Relaxed structures: P63mc ZnO(0001)B on P63/mmc MoSe2(0001)

4 cells of ZnO(0001)B on 4 of MoSe2(0001), with [2-1-10] along [11-20]; the film is strained by +2.4% and +2.4% in the plane and −2.5% along its normal. The learned potential PET-MAD placed the film on the substrate, for up to three pairs of terminations. DFT then relaxed up to 6 Å on each side of the interface, with the rest of the substrate held and the rest of the film rigid, and the same atoms of each slab alone.

The interface (16 Mo, 36 O, 32 Se and 36 Zn atoms), relaxed in r2SCAN+rVV10:
120
Lattice="6.6199 0 0 -3.31 5.733 0 0 0 60.48" pbc="T T F"
Se 1.66 0.955 7.003
Se 4.97 0.955 7.003
Se 0.005 3.822 7.003
Se 3.315 3.822 7.003
Mo 0.003 1.91 8.658
Mo 3.313 1.91 8.658
Mo -1.652 4.777 8.658
Mo 1.658 4.777 8.658
Se 1.657 0.954 10.306
Se 4.967 0.954 10.306
Se 0.002 3.821 10.306
Se 3.312 3.821 10.306
Se 0 1.911 13.591
Se 3.31 1.911 13.591
Se -1.655 4.777 13.591
Se 1.655 4.777 13.591
Mo 1.655 0.956 15.251
Mo 4.965 0.956 15.251
Mo 0 3.822 15.251
Mo 3.31 3.822 15.251
Se 0 1.911 16.91
Se 3.31 1.911 16.91
Se -1.655 4.777 16.91
Se 1.655 4.777 16.91
Se 1.655 0.956 20.154
Se 4.965 0.956 20.154
Se 0 3.822 20.154
Se 3.31 3.822 20.154
Mo 0 1.911 21.814
Mo 3.31 1.911 21.814
Mo -1.655 4.777 21.814
Mo 1.655 4.777 21.814
Se 1.655 0.956 23.473
Se 4.965 0.956 23.473
Se 0 3.822 23.473
Se 3.31 3.822 23.473
Se -1.627 2.861 26.724
Se 1.69 2.861 26.724
Se -3.278 5.722 26.724
Se 0.032 5.725 26.712
Mo 0.031 1.904 28.364
Mo 3.343 1.884 28.38
Mo -1.606 4.778 28.38
Mo 1.67 4.78 28.38
Se -1.636 2.866 30.024
Se 1.7 2.866 30.022
Se -3.278 5.711 30.023
Se 0.032 5.725 30.054
Zn 0.038 1.907 31.988
O 1.584 1.014 32.94
O 5.112 1.015 32.938
O 0.038 3.693 32.939
O 3.347 3.818 32.978
Zn 0.038 5.729 33.286
Zn 1.802 2.926 33.615
Zn 4.893 2.926 33.614
Zn 3.347 5.603 33.614
O 0.037 5.73 35.335
O -1.619 2.864 35.568
O 1.693 2.864 35.568
O -3.273 5.728 35.568
Zn 1.72 0.936 36.043
Zn 4.974 0.936 36.043
Zn 0.037 3.851 36.043
Zn 3.347 3.818 36.092
O 1.691 0.952 38.035
O 5.001 0.952 38.035
O 0.036 3.819 38.035
O 3.346 3.819 38.035
Zn -1.619 2.863 38.582
Zn 1.691 2.863 38.582
Zn -3.274 5.73 38.582
Zn 0.036 5.73 38.582
O -1.619 2.863 40.571
O 1.691 2.863 40.571
O -3.273 5.73 40.571
O 0.036 5.73 40.571
Zn 1.692 0.952 41.116
Zn 5.002 0.952 41.116
Zn 0.037 3.819 41.116
Zn 3.347 3.819 41.116
O 1.691 0.952 43.106
O 5.001 0.952 43.106
O 0.036 3.819 43.106
O 3.346 3.819 43.106
Zn -1.619 2.863 43.652
Zn 1.691 2.863 43.652
Zn -3.274 5.73 43.652
Zn 0.036 5.73 43.652
O -1.619 2.863 45.642
O 1.691 2.863 45.642
O -3.273 5.73 45.642
O 0.036 5.73 45.642
Zn 1.692 0.952 46.187
Zn 5.002 0.952 46.187
Zn 0.037 3.819 46.187
Zn 3.347 3.819 46.187
O 1.691 0.952 48.176
O 5.001 0.952 48.176
O 0.036 3.819 48.176
O 3.346 3.819 48.176
Zn -1.619 2.863 48.723
Zn 1.691 2.863 48.723
Zn -3.274 5.73 48.723
Zn 0.036 5.73 48.723
O 0.036 0.001 50.706
O 3.349 0.003 50.706
O -1.618 2.867 50.706
O 1.691 2.868 50.669
Zn 5.003 0.957 51.18
Zn 1.691 1.008 51.319
Zn 0.084 3.797 51.324
Zn 3.299 3.794 51.324
O 1.691 0.89 53.252
O 5.003 0.964 53.276
O -0.026 3.87 53.256
O 3.412 3.865 53.255
Zn -1.615 2.901 53.486
Zn -3.249 5.727 53.487
Zn 0.014 5.73 53.486

The strained slab of P63mc ZnO(0001)B alone (36 O and 36 Zn atoms), relaxed in r2SCAN+rVV10:
72
Lattice="6.6199 0 0 -3.31 5.733 0 0 0 34.56" pbc="T T F"
Zn 0.038 1.908 6.559
O 1.589 1.012 7.369
O 5.106 1.013 7.37
O 0.038 3.7 7.369
O 3.348 3.82 7.482
Zn 0.037 5.73 7.749
Zn 1.809 2.931 8.096
Zn 4.887 2.931 8.096
Zn 3.347 5.597 8.096
O 0.037 5.73 9.797
O 0.037 0 10.043
O -1.615 2.862 10.043
O 1.689 2.862 10.043
Zn 1.723 0.934 10.53
Zn 4.971 0.935 10.53
Zn 0.037 3.854 10.53
Zn 3.347 3.819 10.573
O 1.692 0.952 12.516
O 5.002 0.952 12.516
O 0.037 3.818 12.516
O 3.347 3.818 12.516
Zn -1.618 2.863 13.062
Zn 1.692 2.863 13.062
Zn -3.273 5.729 13.062
Zn 0.037 5.729 13.062
O -1.617 2.863 15.052
O 1.693 2.863 15.052
O -3.272 5.73 15.052
O 0.038 5.73 15.052
Zn 1.693 0.952 15.597
Zn 5.003 0.952 15.597
Zn 0.038 3.819 15.597
Zn 3.348 3.819 15.597
O 1.692 0.952 17.586
O 5.002 0.952 17.586
O 0.037 3.818 17.586
O 3.347 3.818 17.586
Zn -1.618 2.863 18.133
Zn 1.692 2.863 18.133
Zn -3.273 5.729 18.133
Zn 0.037 5.729 18.133
O -1.617 2.863 20.122
O 1.693 2.863 20.122
O -3.272 5.73 20.122
O 0.038 5.73 20.122
Zn 1.693 0.952 20.667
Zn 5.003 0.952 20.667
Zn 0.038 3.819 20.667
Zn 3.348 3.819 20.667
O 1.692 0.952 22.657
O 5.002 0.952 22.657
O 0.037 3.818 22.657
O 3.347 3.818 22.657
Zn -1.618 2.863 23.203
Zn 1.692 2.863 23.203
Zn -3.273 5.729 23.203
Zn 0.037 5.729 23.203
O 1.692 2.867 25.15
O 0.037 0.001 25.186
O 3.35 0.003 25.186
O -1.617 2.867 25.187
Zn 5.004 0.957 25.66
Zn 1.692 1.008 25.799
Zn 0.086 3.796 25.805
Zn 3.3 3.794 25.804
O 1.692 0.89 27.733
O -0.025 3.87 27.737
O 3.413 3.865 27.736
O 5.004 0.964 27.756
Zn -1.614 2.901 27.966
Zn -3.248 5.726 27.968
Zn 0.015 5.73 27.966

The interface (16 Mo, 36 O, 32 Se and 36 Zn atoms), relaxed in r2SCAN+rVV10:
120
Lattice="6.6199 0 0 -3.31 5.733 0 0 0 61.44" pbc="T T F"
Se 1.66 0.955 6.959
Se 4.97 0.955 6.959
Se 0.005 3.822 6.959
Se 3.315 3.822 6.959
Mo 0.003 1.91 8.614
Mo 3.313 1.91 8.614
Mo -1.652 4.777 8.614
Mo 1.658 4.777 8.614
Se 1.657 0.954 10.263
Se 4.967 0.954 10.263
Se 0.002 3.821 10.263
Se 3.312 3.821 10.263
Se 0 1.911 13.548
Se 3.31 1.911 13.548
Se -1.655 4.777 13.548
Se 1.655 4.777 13.548
Mo 1.655 0.956 15.207
Mo 4.965 0.956 15.207
Mo 0 3.822 15.207
Mo 3.31 3.822 15.207
Se 0 1.911 16.866
Se 3.31 1.911 16.866
Se -1.655 4.777 16.866
Se 1.655 4.777 16.866
Se 1.655 0.956 20.111
Se 4.965 0.956 20.111
Se 0 3.822 20.111
Se 3.31 3.822 20.111
Mo 0 1.911 21.77
Mo 3.31 1.911 21.77
Mo -1.655 4.777 21.77
Mo 1.655 4.777 21.77
Se 1.655 0.956 23.429
Se 4.965 0.956 23.429
Se 0 3.822 23.429
Se 3.31 3.822 23.429
Se -1.653 4.776 26.645
Se -0.005 1.905 26.662
Se 3.319 1.905 26.661
Se 1.657 4.784 26.661
Mo 1.657 0.95 28.309
Mo 4.967 0.954 28.336
Mo -0.002 3.822 28.308
Mo 3.315 3.822 28.308
Se 0.017 1.918 29.966
Se 3.297 1.918 29.966
Se -1.653 4.776 29.954
Se 1.657 4.758 29.965
O -1.656 2.901 32.592
O -3.279 5.709 32.592
O -0.035 5.711 32.592
Zn -0.234 1.773 33.064
Zn 3.54 1.774 33.066
Zn -1.657 4.774 33.057
Zn 1.652 5.041 33.066
O 0.011 1.915 35.009
O 3.293 1.916 35.01
O 1.652 4.757 35.01
O -1.658 4.774 35.081
Zn -1.658 2.88 35.592
Zn 1.652 2.862 35.594
Zn -3.298 5.72 35.592
Zn -0.018 5.721 35.592
O 1.652 2.862 37.566
O 4.962 2.862 37.566
O -0.003 5.729 37.566
O 3.307 5.729 37.566
Zn -0.003 1.907 38.111
Zn 3.307 1.907 38.111
Zn -1.658 4.774 38.111
Zn 1.652 4.774 38.111
O -0.003 1.906 40.101
O 3.307 1.906 40.101
O -1.658 4.773 40.101
O 1.652 4.773 40.101
Zn 1.652 2.862 40.647
Zn 4.962 2.862 40.647
Zn -0.003 5.728 40.647
Zn 3.307 5.728 40.647
O 1.652 2.862 42.637
O 4.962 2.862 42.637
O -0.003 5.729 42.637
O 3.307 5.729 42.637
Zn -0.003 1.907 43.182
Zn 3.307 1.907 43.182
Zn -1.658 4.774 43.182
Zn 1.652 4.774 43.182
O -0.003 1.906 45.171
O 3.307 1.906 45.171
O -1.658 4.773 45.171
O 1.652 4.773 45.171
Zn 1.652 2.862 45.718
Zn 4.962 2.862 45.718
Zn -0.003 5.728 45.718
Zn 3.307 5.728 45.718
O 1.652 2.862 47.707
O 4.962 2.862 47.707
O -0.003 5.729 47.707
O 3.307 5.729 47.707
Zn -0.003 1.907 48.252
Zn 3.307 1.907 48.252
Zn -1.658 4.774 48.252
Zn 1.652 4.774 48.252
O -0.005 1.863 50.24
O 3.304 1.909 50.205
O -1.704 4.8 50.24
O 1.69 4.798 50.24
Zn -1.632 2.88 50.714
Zn 1.622 2.88 50.716
Zn -0.005 5.699 50.712
Zn 3.303 5.731 51.033
O 3.299 0.057 52.67
O 1.693 2.841 52.673
O 4.91 2.843 52.674
Zn 3.303 1.913 52.872
O 3.299 5.73 53.085
Zn -0.006 2.127 53.487
Zn -1.488 4.682 53.485
Zn 1.477 4.684 53.488
O -0.006 3.833 54.485

The strained slab of P63mc ZnO(0001)B alone (36 O and 36 Zn atoms), relaxed in r2SCAN+rVV10:
72
Lattice="6.6199 0 0 -3.31 5.733 0 0 0 35.84" pbc="T T F"
O -1.657 2.897 6.967
O -3.285 5.711 6.968
O -0.033 5.714 6.967
Zn -1.658 4.774 7.401
Zn -0.262 1.757 7.469
Zn 3.567 1.759 7.47
Zn 1.651 5.072 7.47
O 0.009 1.914 9.412
O 3.295 1.915 9.412
O 1.651 4.76 9.413
O -1.658 4.774 9.455
Zn -1.658 2.889 9.985
Zn 1.651 2.863 9.986
Zn -3.291 5.716 9.984
Zn -0.026 5.717 9.985
O 1.651 2.863 11.962
O 4.961 2.863 11.962
O -0.004 5.729 11.962
O 3.306 5.729 11.962
Zn -0.003 1.907 12.507
Zn 3.307 1.907 12.507
Zn -1.658 4.774 12.507
Zn 1.652 4.774 12.507
O -0.004 1.906 14.496
O 3.306 1.906 14.496
O -1.659 4.773 14.496
O 1.651 4.773 14.496
Zn 1.651 2.862 15.043
Zn 4.961 2.862 15.043
Zn -0.004 5.729 15.043
Zn 3.306 5.729 15.043
O 1.651 2.863 17.032
O 4.961 2.863 17.032
O -0.004 5.729 17.032
O 3.306 5.729 17.032
Zn -0.003 1.907 17.577
Zn 3.307 1.907 17.577
Zn -1.658 4.774 17.577
Zn 1.652 4.774 17.577
O -0.004 1.906 19.567
O 3.306 1.906 19.567
O -1.659 4.773 19.567
O 1.651 4.773 19.567
Zn 1.651 2.862 20.113
Zn 4.961 2.862 20.113
Zn -0.004 5.729 20.113
Zn 3.306 5.729 20.113
O 1.651 2.863 22.103
O 4.961 2.863 22.103
O -0.004 5.729 22.103
O 3.306 5.729 22.103
Zn -0.003 1.907 22.648
Zn 3.307 1.907 22.648
Zn -1.658 4.774 22.648
Zn 1.652 4.774 22.648
O -0.005 1.863 24.636
O 3.303 1.909 24.601
O -1.704 4.8 24.636
O 1.689 4.798 24.635
Zn -1.633 2.88 25.11
Zn 1.622 2.88 25.111
Zn -0.006 5.699 25.108
Zn 3.302 5.731 25.428
O 3.299 0.057 27.065
O 1.693 2.842 27.069
O 4.91 2.843 27.069
Zn 3.302 1.913 27.268
O 3.298 5.731 27.48
Zn -0.007 2.127 27.883
Zn -1.489 4.682 27.88
Zn 1.476 4.684 27.884
O -0.007 3.833 28.881
